Relaxed point defects in ScHf4N4 (I4/m)

Each is one defect in a periodic cell, named by the atoms that it adds and removes. Nearby atoms may have rearranged, and its site needn't be the most stable one. Unless it was free, the lattice is the bulk crystal's, which may come from another functional.

Te in place of one Sc atom (Hf32N32Sc7Te), relaxed in r2SCAN:
72
Lattice="-7.1838 7.1838 0 7.1838 0 8.9952 14.3677 14.3677 17.9904" pbc="T T T"
N -1.466 4.386 2.227
Hf -4.823 8.042 2.264
Hf 1.373 2.813 4.473
N 0.709 5.015 4.493
N -2.167 6.48 4.494
Hf -2.788 8.551 4.494
Sc 3.595 3.594 6.713
N -1.431 11.493 6.716
N 4.336 1.389 6.755
Hf 0.814 4.953 6.756
N 2.854 5.799 6.756
Hf 2.236 7.996 6.756
Hf -0.807 9.418 6.756
N 6.342 2.372 8.937
N 2.373 8.031 8.937
Hf 5.771 4.458 8.957
Hf 2.806 5.878 8.985
N 5.002 6.53 8.974
Hf 4.46 8.602 8.957
Hf 1.312 9.989 8.985
N 0.66 12.184 8.974
N 8.594 2.906 11.229
Hf 7.944 4.982 11.224
Hf 4.984 6.429 11.224
N 4.387 8.655 11.222
Hf 6.431 9.389 11.224
N 5.78 11.465 11.229
N 2.803 12.9 11.222
Hf 2.207 15.126 11.224
Sc 3.595 10.778 11.252
Hf 9.978 5.821 13.49
Sc 7.187 7.186 13.492
N 9.358 7.891 13.489
N 6.482 9.356 13.489
Hf 8.552 9.977 13.49
Hf 5.817 11.558 13.468
N 7.895 12.201 13.474
N 5.019 13.662 13.474
Hf 4.376 15.74 13.468
Hf 12.141 6.415 15.708
N 11.495 8.62 15.711
Sc 10.779 10.778 15.708
Hf 7.958 12.14 15.708
N 10.064 12.936 15.711
Hf 9.417 15.14 15.708
Hf 6.417 16.6 15.708
N 8.574 10.037 15.751
N 5.8 18.702 15.751
N 12.001 13.524 17.932
Sc 7.187 14.37 17.943
N 8.032 19.183 17.932
N 13.715 9.371 17.969
Hf 13.063 11.567 17.98
Hf 9.915 12.953 17.953
N 9.373 15.026 17.97
Hf 11.568 15.678 17.98
Hf 8.604 17.097 17.953
Te 14.371 14.37 19.306
N 15.84 9.986 20.217
N 11.467 15.777 20.225
Sc 10.779 17.961 20.247
N 10.092 20.147 20.225
Hf 15.228 12.012 20.255
Hf 12.014 13.513 20.255
Hf 13.515 16.727 20.255
Sc 14.371 14.37 22.421
Hf 17.183 13 22.464
N 16.54 15.078 22.47
N 13.663 16.538 22.47
Hf 13.006 18.762 22.485
Hf 19.323 13.559 24.746
N 15.805 17.246 24.706

Te in place of one Hf atom (Hf31N32Sc8Te), relaxed in r2SCAN:
72
Lattice="-7.1838 7.1838 0 7.1838 0 8.9952 14.3677 14.3677 17.9904" pbc="T T T"
N -1.402 4.278 2.235
Hf -4.972 7.98 2.219
N 0.699 5.008 4.501
N -2.188 6.463 4.495
Sc -0.021 7.172 4.496
Hf -2.82 8.529 4.516
Hf 1.332 2.788 4.564
Sc 3.579 3.574 6.712
N 4.307 1.429 6.757
Hf 0.751 4.954 6.75
N 2.858 5.747 6.763
Hf 2.212 7.98 6.776
Hf -0.757 9.4 6.79
N -1.402 11.462 6.76
N 6.372 2.147 8.995
Hf 5.912 4.334 8.995
Hf 2.807 5.686 8.995
N 5.008 6.332 8.995
Sc 0.021 7.239 8.995
N 2.199 7.692 8.995
Hf 4.427 8.375 8.995
Te 2.903 10.532 8.995
N 0.635 12.381 8.995
Hf 7.975 4.917 11.25
Hf 6.348 9.4 11.25
N 5.726 11.49 11.246
Hf 4.945 6.357 11.254
N 4.287 8.565 11.266
N 2.844 12.978 11.265
Hf 2.207 15.182 11.254
N 8.55 2.848 11.408
Sc 3.583 10.772 11.517
Hf 8.516 9.971 13.426
Hf 9.956 5.827 13.513
N 9.33 7.895 13.507
N 6.456 9.337 13.501
Hf 5.812 11.554 13.508
N 7.883 12.192 13.49
N 4.995 13.646 13.496
Sc 7.163 14.356 13.495
Hf 4.364 15.713 13.475
Sc 10.767 10.772 15.469
N 8.55 10.031 15.578
Hf 12.129 6.357 15.731
N 11.471 8.565 15.719
Hf 7.975 12.101 15.736
N 10.028 12.978 15.721
Hf 9.39 15.182 15.732
Hf 6.348 16.584 15.736
N 5.726 18.674 15.74
Sc 14.329 7.232 17.99
N 13.604 9.385 17.99
Hf 12.922 11.556 17.99
Hf 9.923 13.168 17.99
N 12.163 13.667 17.99
N 9.265 15.167 17.99
Hf 11.516 15.75 17.99
Hf 8.51 17.187 17.99
N 7.845 19.405 17.99
N 15.74 10.071 20.21
Hf 15.118 12.137 20.235
Hf 12.109 13.587 20.241
N 11.491 15.797 20.229
Hf 13.611 16.584 20.196
N 10.041 20.114 20.223
Sc 10.763 17.942 20.273
Hf 17.14 13.011 22.468
N 16.514 15.079 22.474
N 13.64 16.521 22.48
Hf 12.995 18.738 22.473
Hf 19.293 13.587 24.735
N 15.74 17.255 24.766

Te in place of one N atom (Hf32N31Sc8Te), relaxed in r2SCAN:
72
Lattice="-7.1838 7.1838 0 7.1838 0 8.9952 14.3677 14.3677 17.9904" pbc="T T T"
N -1.431 4.293 2.291
Hf -4.944 7.969 2.26
Hf 1.373 2.78 4.53
N -2.151 6.474 4.489
Sc 0.005 7.194 4.513
Hf -2.795 8.55 4.482
N 0.712 5.021 4.614
N 4.309 1.393 6.711
Sc 3.582 3.572 6.67
N 2.877 5.777 6.737
Hf 2.24 7.969 6.738
Hf -0.795 9.418 6.744
N -1.431 11.477 6.707
Hf 0.801 4.956 6.758
N 6.444 2.13 8.997
Hf 5.309 4.164 8.996
Hf 2.792 5.806 8.996
N 4.952 6.478 8.996
N 2.186 7.846 8.997
Hf 4.36 8.557 8.996
Hf 1.383 9.815 8.996
Te 0.521 12.302 8.997
Hf 4.966 6.371 11.234
N 4.318 8.603 11.241
Sc 3.604 10.778 11.249
N 5.774 11.508 11.23
N 8.619 2.836 11.275
Hf 6.396 9.43 11.255
N 2.911 12.962 11.26
Hf 2.227 15.162 11.257
Hf 8.061 4.903 11.527
N 7.896 12.205 13.379
Hf 10.027 5.824 13.514
N 9.38 7.89 13.506
N 6.477 9.343 13.485
Hf 8.557 9.963 13.463
Hf 5.812 11.553 13.46
N 5.033 13.658 13.504
Hf 4.389 15.733 13.511
Hf 8.061 12.087 15.462
N 11.502 8.603 15.747
N 8.619 10.02 15.713
Sc 10.788 10.778 15.741
N 10.094 12.962 15.728
Hf 9.411 15.163 15.731
Hf 6.396 16.614 15.734
Hf 12.149 6.371 15.755
N 5.774 18.692 15.758
Sc 14.321 7.534 17.991
N 13.617 9.488 17.992
Hf 13.032 11.581 17.992
Hf 10.214 13.074 17.992
N 12.285 13.689 17.992
Sc 14.368 14.36 17.992
N 9.392 15.117 17.992
Hf 11.554 15.752 17.992
Hf 8.624 17.227 17.992
N 7.916 19.391 17.992
N 15.802 10.073 20.234
Hf 15.169 12.14 20.23
Hf 13.573 16.602 20.244
Hf 12.167 13.594 20.256
N 11.493 15.761 20.277
Sc 10.766 17.94 20.318
N 10.061 20.145 20.251
Hf 17.211 13.008 22.469
Sc 14.373 14.378 22.475
N 16.564 15.074 22.477
N 13.661 16.527 22.499
Hf 12.996 18.737 22.523
Hf 19.35 13.594 24.722
N 15.802 17.257 24.745
